Relaxed surfaces of PbGe3O8 (Cmmm)

Miller indices refer to the conventional cell with roughly a = 6.5 Å, b = 6.4 Å, c = 6.0 Å. A slab's termination, or an adsorbate's site, needn't be the most stable one. Unless it was free, the lattice is the bulk crystal's, which may come from another functional.

A (100) slab (12 Ge, 32 O and 4 Pb atoms), relaxed in r2SCAN:
48
Lattice="6.03 0 0 0 6.3524 0 0 0 26.7235" pbc="T T F"
O 0 0 7.192
O 3.015 0 7.186
Ge 1.543 0 8.238
Ge 4.487 0 8.238
O 1.685 1.941 8.325
O 4.345 1.941 8.325
O 1.685 4.411 8.325
O 4.345 4.411 8.325
Pb 0 3.176 8.529
Ge 3.015 3.176 8.742
O 0 0 9.511
O 3.015 0 9.708
O 3.015 3.176 10.526
O 0 3.176 10.641
Pb 0 0 11.602
Ge 3.015 0 11.588
O 1.661 1.302 11.733
O 4.369 1.302 11.733
O 1.661 5.05 11.733
O 4.369 5.05 11.733
Ge 1.552 3.176 11.849
Ge 4.478 3.176 11.849
O 0 3.176 12.951
O 3.015 3.176 13.035
O 3.015 0 13.688
O 0 0 13.773
Ge 1.552 0 14.874
Ge 4.478 0 14.874
O 1.661 1.874 14.991
O 4.369 1.874 14.991
O 1.661 4.479 14.991
O 4.369 4.479 14.991
Pb 0 3.176 15.121
Ge 3.015 3.176 15.136
O 0 0 16.082
O 3.015 0 16.197
O 3.015 3.176 17.016
O 0 3.176 17.212
Ge 3.015 0 17.982
Pb 0 0 18.195
O 1.685 1.235 18.399
O 4.345 1.235 18.399
O 1.685 5.117 18.399
O 4.345 5.117 18.399
Ge 1.543 3.176 18.486
Ge 4.487 3.176 18.486
O 0 3.176 19.532
O 3.015 3.176 19.538

A (201) slab (24 Ge, 64 O and 8 Pb atoms), relaxed in r2SCAN:
96
Lattice="7.5532 0 0 -2.2107 11.527 0 0 0 25.8801" pbc="T T F"
Pb 7.473 0.071 7.004
O -0.618 7.261 7.638
O 4.317 1.52 7.658
O 1.975 0.474 7.894
O 3.61 3.887 7.867
O 4.725 6.276 7.871
O -1.315 9.736 7.907
O 1.099 2.879 8.02
O 3.842 8.818 8.021
Ge 2.731 2.261 8.226
Ge 5.387 8.013 8.252
Ge 4.893 4.735 8.811
Ge 0.065 10.476 8.858
O 6.683 0.419 9.045
O 1.831 6.139 9.048
O 0.782 8.749 9.14
O 5.661 3.001 9.233
O -0.842 5.266 9.201
O 1.847 11.036 9.185
Ge 0.169 6.888 9.29
Ge 4.989 1.218 9.374
Pb 0.066 3.486 9.796
Pb 2.723 9.215 9.79
O 3.264 1.963 9.94
O 5.96 7.772 9.947
O 4.199 5.058 10.44
O -0.672 10.813 10.464
Ge 7.382 0.08 10.84
Ge 2.494 5.842 10.765
O 0.704 1.748 10.871
O 1.794 4.069 10.87
O 3.393 7.525 10.86
O 4.46 9.863 10.857
O 5.666 0.869 11.084
O 0.781 6.648 11.072
Ge 2.296 2.425 11.612
Ge 4.993 8.202 11.573
O 6.573 3.963 11.868
O 1.674 9.717 11.856
O 2.851 0.742 12.229
O 3.945 3.108 12.21
O 5.51 6.511 12.224
O -0.944 8.88 12.248
Ge 4.871 4.744 12.288
Ge -0.011 10.508 12.309
O 3.129 5.551 12.596
O -1.747 11.312 12.627
Pb -0.136 7.054 12.922
Pb 4.746 1.312 12.959
O 1.481 2.815 13.284
O 4.147 8.581 13.253
Ge -0.261 3.621 13.592
Ge 2.41 9.385 13.572
O 3.344 11.012 13.632
O 6.653 1.855 13.656
O 0.665 5.257 13.67
O 1.759 7.624 13.651
O 5.59 4.403 14.012
O 0.725 10.176 14.024
Ge 7.17 0.164 14.308
Ge 2.314 5.94 14.268
O 3.829 1.718 14.808
O -1.056 7.497 14.797
O 1.217 0.841 15.02
O 2.816 4.296 15.01
O 3.906 6.617 15.009
Ge 4.781 8.286 15.04
O 5.492 10.03 15.023
Ge 2.116 2.523 15.115
O 0.411 3.308 15.44
O 3.072 9.08 15.416
O 6.203 0.593 15.933
O 1.347 6.402 15.94
Pb 4.544 4.88 16.084
Pb -0.324 10.677 16.09
Ge -0.379 7.147 16.506
Ge 4.442 1.477 16.59
O 6.502 5.365 16.647
O 5.452 3.1 16.679
O 0.552 8.856 16.695
O 1.617 11.144 16.74
O 2.779 2.227 16.832
O 5.48 7.947 16.835
Ge 2.334 9.417 17.022
Ge -0.283 3.631 17.069
Ge 6.776 0.353 17.628
Ge 1.879 6.105 17.654
O 3.511 5.486 17.86
O -1.443 11.075 17.859
O -0.115 2.09 18.01
O 1 4.479 18.014
O 2.635 7.891 17.986
O 3.714 10.156 17.973
O 5.229 1.105 18.242
O 0.293 6.846 18.223
Pb 4.691 8.295 18.876

A (110) slab (18 Ge, 48 O and 6 Pb atoms), relaxed in r2SCAN with the first 24 atoms held:
72
Lattice="6.03 0 0 0 9.0973 0 0 0 27.5983" pbc="T T F"
O 3.015 1.536 11.757
O 0 1.631 11.85
O 3.015 6.085 11.757
O 0 6.179 11.85
Ge 1.573 2.444 12.642
Ge 4.457 2.444 12.642
Ge 1.573 6.992 12.642
Ge 4.457 6.992 12.642
O 0 3.256 13.435
O 0 7.805 13.435
O 3.015 3.351 13.528
O 3.015 7.9 13.528
O 1.665 1.128 13.991
O 4.365 1.128 13.991
O 1.665 5.677 13.991
O 4.365 5.677 13.991
Pb 0 0.226 14.916
Ge 3.015 0.226 14.916
Pb 0 4.774 14.916
Ge 3.015 4.774 14.916
O 1.665 3.872 15.841
O 4.365 3.872 15.841
O 1.665 8.421 15.841
O 4.365 8.421 15.841
O 3.573 1.894 7.112
O 2.457 6.442 7.112
O 0.618 1.715 7.214
O 5.412 6.264 7.214
Ge 5.079 2.16 8.001
Ge 0.951 6.708 8.001
Ge 2.096 2.227 8.09
Ge 3.934 6.776 8.09
O 5.784 3.655 8.523
O 0.246 8.203 8.523
O 2.712 3.682 8.827
O 3.318 8.231 8.827
O 1.897 1.169 9.523
O 4.646 1.282 9.533
O 4.133 5.718 9.523
O 1.384 5.83 9.533
Pb 0.16 0.071 10.346
Pb 5.87 4.62 10.346
Ge 3.185 0.158 10.352
Ge 2.845 4.706 10.352
O 4.243 3.749 11.26
O 1.559 3.793 11.297
O 1.787 8.297 11.26
O 4.471 8.342 11.297
O 3.015 1.639 16.332
O 3.015 6.188 16.332
O 0 1.766 16.376
O 0 6.315 16.376
Ge 1.542 2.554 17.19
Ge 4.488 2.554 17.189
Ge 1.542 7.103 17.189
Ge 4.488 7.103 17.19
O 0 3.435 17.977
O 3.015 3.495 18.03
O 0 7.984 17.977
O 3.015 8.044 18.03
O 1.626 1.351 18.599
O 4.404 1.351 18.599
O 1.626 5.899 18.599
O 4.404 5.9 18.599
Ge 3.015 0.255 19.305
Ge 3.015 4.803 19.305
Pb 0 0.259 19.633
Pb 0 4.807 19.633
O 1.763 4.261 20.503
O 4.267 4.261 20.503
O 1.763 8.81 20.503
O 4.267 8.81 20.503

A (111) slab (9 Ge, 24 O and 3 Pb atoms), relaxed in r2SCAN with the first 12 atoms held:
36
Lattice="4.5486 0 0 0.1129 7.5524 0 0 0 24.7534" pbc="T T F"
O 0.902 5.587 10.841
Ge 4.549 7.222 10.915
O 3.533 1.304 10.99
O 1.405 2.968 11.548
Ge 2.218 4.701 11.862
O 3.125 6.386 12.024
O 0.789 0.191 12.467
Pb 4.436 2.077 12.73
O 3.533 3.963 12.994
O 1.31 5.32 13.437
Ge 2.218 7.004 13.599
O 2.918 1.185 13.913
O 0.903 0.775 7.123
O 4.062 3.703 7.056
Ge 0.033 2.158 7.683
O 1.737 5.86 7.902
O 3.056 1.542 8.435
Ge 2.111 7.491 8.396
Pb 4.565 4.911 8.785
O 0.963 2.959 8.988
O 3.698 6.773 9.299
O 1.268 0.589 9.903
Ge 2.271 2.294 10.071
O 3.118 3.957 10.247
O 0.879 2.876 14.44
Ge 4.487 4.529 14.484
O 3.499 6.132 14.642
O 1.238 0.214 15.238
Ge 2.112 1.876 15.531
O 3.2 3.613 15.519
O 0.801 5.159 16.044
Pb 4.215 6.944 16.472
O 3.307 1.198 16.794
Ge 2.2 4.312 16.814
O 1.453 2.747 17.069
O 2.974 5.573 17.702

A (221) slab (15 Ge, 40 O and 5 Pb atoms), relaxed in r2SCAN with the first 23 atoms held:
60
Lattice="4.5486 0 0 0.1129 12.8888 0 0 0 25.0999" pbc="T T F"
Ge 4.436 6.859 10.679
O 2.918 3.516 11.001
O 0.789 5.269 11.068
Ge 2.105 1.764 11.188
O 1.198 0.102 11.508
O 3.533 11.564 11.465
Pb 4.436 9.68 11.743
O 3.013 6.369 11.978
O 0.789 7.796 12.021
Ge 2.105 4.707 12.298
O 3.421 1.202 12.418
O 1.292 2.956 12.485
Ge 4.436 12.501 12.807
O 2.918 9.158 13.129
O 0.789 10.912 13.196
Ge 2.105 7.407 13.316
O 3.421 4.318 13.592
O 1.198 5.745 13.635
Pb 4.323 2.434 13.87
O 0.677 0.55 14.149
O 3.013 12.012 14.106
Ge 2.105 10.35 14.425
O 3.421 6.845 14.545
O 3.778 0.211 7.126
O 1.15 9.562 7.475
Pb 0.112 11.257 7.465
O 2.862 7.915 7.727
O 1.323 5.027 7.949
O 3.803 2.662 8.013
Ge 2.131 6.461 8.406
Ge 4.329 1.107 8.685
O 3.144 10.779 8.895
O 1.052 12.543 8.884
Ge 2.226 9.133 9.004
Pb 4.549 4.011 9.416
O 3.501 5.895 9.41
O 1.123 7.518 9.442
O 3.06 0.676 9.903
O 0.894 2.121 9.856
Ge 2.219 11.942 10.198
O 3.444 8.46 10.314
O 1.363 10.256 10.292
O 1.238 8.6 14.696
Ge 4.377 5.294 14.826
O 0.843 3.689 15.2
O 2.912 1.873 15.352
Ge 2.036 0.188 15.58
O 3.345 9.892 15.641
O 1.204 11.418 15.743
O 3.227 4.581 16.099
O 0.783 6.164 16.227
Pb 4.299 8.061 16.315
Ge 1.822 2.878 16.468
Ge 4.271 11.027 16.677
O 1.113 1.279 16.777
O 3.348 12.454 16.886
Ge 2.211 5.549 17.138
O 2.933 7.021 17.688
O 0.254 9.67 17.668
O 1.637 4.006 17.865

A (332) slab (24 Ge, 64 O and 8 Pb atoms), relaxed in r2SCAN with the first 36 atoms held:
96
Lattice="4.5486 0 0 0.2257 20.2475 0 0 0 25.5876" pbc="T T F"
O 3.646 15.091 11.167
O 3.013 0.028 11.273
O 3.533 5.248 11.308
Pb 4.436 3.345 11.387
Ge 2.218 8.349 11.357
O 3.031 10.11 11.355
Ge 4.549 13.469 11.387
O 1.518 16.828 11.418
Ge 2.331 18.589 11.416
O 0.789 1.442 11.465
O 1.31 6.662 11.5
O 0.902 11.847 11.606
O 3.533 7.661 12.521
O 3.125 12.845 12.627
Ge 2.105 0.919 12.711
O 2.918 2.68 12.71
Ge 4.436 6.039 12.741
Pb 4.549 16.163 12.741
O 3.646 18.065 12.662
O 1.405 9.398 12.772
Ge 2.218 11.159 12.77
O 0.902 14.26 12.819
O 1.423 19.48 12.855
O 0.789 4.417 12.961
O 3.421 0.231 13.875
O 3.013 5.415 13.981
O 3.533 10.635 14.016
O 1.292 1.968 14.126
Ge 2.105 3.729 14.124
Pb 4.436 8.733 14.095
Ge 2.218 13.736 14.066
O 3.031 15.497 14.064
Ge 4.549 18.856 14.095
O 0.789 6.83 14.174
O 1.31 12.05 14.209
O 0.902 17.234 14.315
O 1.131 3.639 7.143
O 1.564 19.309 7.105
O 2.847 1.957 7.227
O 3.889 7.204 7.157
Pb 0.107 5.336 7.314
Ge 2.117 0.448 7.767
O 3.921 9.562 8.288
O 1.458 11.905 8.473
Ge 2.203 3.052 8.612
O 3.004 14.794 8.56
O 1.16 16.34 8.559
Pb 0.325 18.156 8.562
O 3.132 4.706 8.672
O 3.743 20 8.667
O 1.05 6.477 8.848
Ge 4.44 7.947 8.798
O 1.098 1.389 8.892
Ge 2.262 13.288 9.075
O 3.424 2.255 9.85
Pb 0.126 10.764 9.822
Ge 2.341 15.885 9.945
O 3.206 17.57 9.949
O 1.353 4.057 10.006
O 3.17 7.393 9.962
O 3.628 12.623 10.027
Ge 4.378 0.627 10.112
Ge 2.218 5.748 10.092
O 1.005 8.836 10.071
O 1.059 19.282 10.212
O 1.296 14.203 10.26
O 3.373 3.164 15.263
O 3.182 18.101 15.269
Ge 4.485 11.488 15.362
O 3.528 13.091 15.36
Ge 2.155 16.412 15.402
O 1.209 4.654 15.54
Ge 2.15 6.315 15.549
O 3.017 8.027 15.506
O 1.315 14.741 15.541
O 0.95 9.85 15.557
O 0.867 19.576 15.602
Pb 4.377 1.291 15.735
Ge 4.269 4.18 16.436
O 3.341 10.643 16.551
O 3.444 15.922 16.617
Ge 2.456 19.049 16.61
Ge 1.92 8.888 16.723
O 2.641 0.481 16.783
O 3.35 5.582 16.787
O 1.215 7.271 16.856
O 0.906 12.202 16.859
O 1.375 17.439 16.87
Pb 4.379 14.04 17.194
O 0.275 2.747 17.278
Ge 2.321 11.467 17.698
Ge 4.405 16.969 17.709
O 3.524 18.418 18.03
O 1.747 9.854 18.239
O 3.038 12.854 18.451
O 0.378 15.549 18.621
